Relaxed point defects in PdSn2 (Pnnm)

Each is one defect in a periodic cell, named by the atoms that it adds and removes. Nearby atoms may have rearranged, and its site needn't be the most stable one. Unless it was free, the lattice is the bulk crystal's, which may come from another functional.

One Pd vacancy (Pd15Sn32), relaxed in r2SCAN:
47
Lattice="6.4219 6.5185 -6.5009 -6.4219 6.5185 -6.5009 0 26.0738 -13.0017" pbc="T T T"
Sn 1.252 34.993 -22.751
Sn 1.988 31.777 -21.14
Sn -1.988 33.408 -21.14
Sn 1.235 28.503 -19.503
Sn -1.198 30.172 -19.503
Sn 2.009 25.215 -17.88
Sn -2.009 26.932 -17.88
Pd -3.226 29.367 -17.907
Pd 3.201 29.343 -17.844
Sn 1.252 21.956 -16.254
Pd 0 26.074 -16.286
Pd 0 19.555 -16.203
Sn -1.175 23.643 -16.245
Sn 1.175 28.505 -16.245
Pd -3.22 22.825 -14.661
Sn 2.011 18.699 -14.614
Sn -2.011 20.411 -14.614
Pd 3.196 22.849 -14.597
Sn 1.899 25.309 -14.521
Sn -1.899 26.839 -14.521
Sn 1.284 15.351 -13.002
Sn -1.159 17.07 -13.002
Pd 0 19.555 -13.002
Sn 1.159 22.041 -13.002
Sn -1.284 23.76 -13.002
Sn 1.899 12.272 -11.483
Sn -1.899 13.802 -11.483
Pd -3.196 16.262 -11.406
Sn 2.011 18.699 -11.389
Sn -2.011 20.411 -11.389
Pd 3.22 16.286 -11.343
Sn -1.175 10.606 -9.758
Sn 1.175 15.468 -9.758
Pd 0 19.555 -9.8
Pd 0 13.037 -9.718
Sn -1.252 17.155 -9.749
Pd -3.201 9.768 -8.16
Pd 3.226 9.743 -8.097
Sn 2.009 12.178 -8.123
Sn -2.009 13.895 -8.123
Pd 0 6.518 -6.501
Sn 1.198 8.939 -6.501
Sn -1.235 10.607 -6.501
Pd 0 13.037 -6.501
Sn 1.988 5.703 -4.863
Sn -1.988 7.334 -4.863
Sn -1.252 4.118 -3.252

One Sn vacancy (Pd16Sn31), relaxed in r2SCAN:
47
Lattice="6.4219 6.5185 -6.5009 -6.4219 6.5185 -6.5009 0 26.0738 -13.0017" pbc="T T T"
Sn 1.198 34.985 -22.781
Pd -0.002 32.571 -22.725
Sn 2.011 31.746 -21.133
Sn -1.982 33.457 -21.096
Sn 1.235 28.487 -19.503
Sn -1.201 30.16 -19.503
Pd 0.029 32.58 -19.503
Sn -2.012 26.859 -17.873
Pd -3.214 29.324 -17.89
Sn 1.981 25.259 -17.839
Pd 3.201 29.326 -17.841
Sn 1.198 21.948 -16.224
Sn -1.187 23.686 -16.237
Pd 0.009 26.115 -16.17
Sn 1.247 28.526 -16.089
Sn -1.998 20.409 -14.676
Pd -3.221 22.808 -14.663
Sn 1.936 18.617 -14.604
Pd 3.208 22.805 -14.614
Sn 2.026 25.266 -14.589
Sn -2.01 26.923 -14.608
Sn -1.472 17.346 -13.002
Pd -6.402 19.558 -13.002
Pd -0.029 19.573 -13.002
Sn 1.218 21.965 -13.002
Sn -1.241 23.576 -13.002
Pd -0.065 25.986 -13.002
Sn 2.026 12.229 -11.414
Sn -2.01 13.886 -11.395
Pd 3.316 16.33 -11.367
Sn 1.936 18.617 -11.399
Pd -3.23 16.299 -11.297
Sn -1.998 20.409 -11.327
Sn 1.247 15.489 -9.915
Sn -1.187 10.649 -9.766
Pd 0.009 13.078 -9.834
Sn -1.194 17.104 -9.712
Pd 3.192 9.78 -8.205
Sn 1.981 12.222 -8.165
Pd -3.106 9.812 -8.135
Sn -2.012 13.822 -8.131
Sn 1.263 8.934 -6.501
Sn -1.163 10.606 -6.501
Sn 2.011 5.672 -4.871
Sn -1.982 7.383 -4.908
Sn -1.194 4.067 -3.289
Pd -0.002 6.498 -3.278
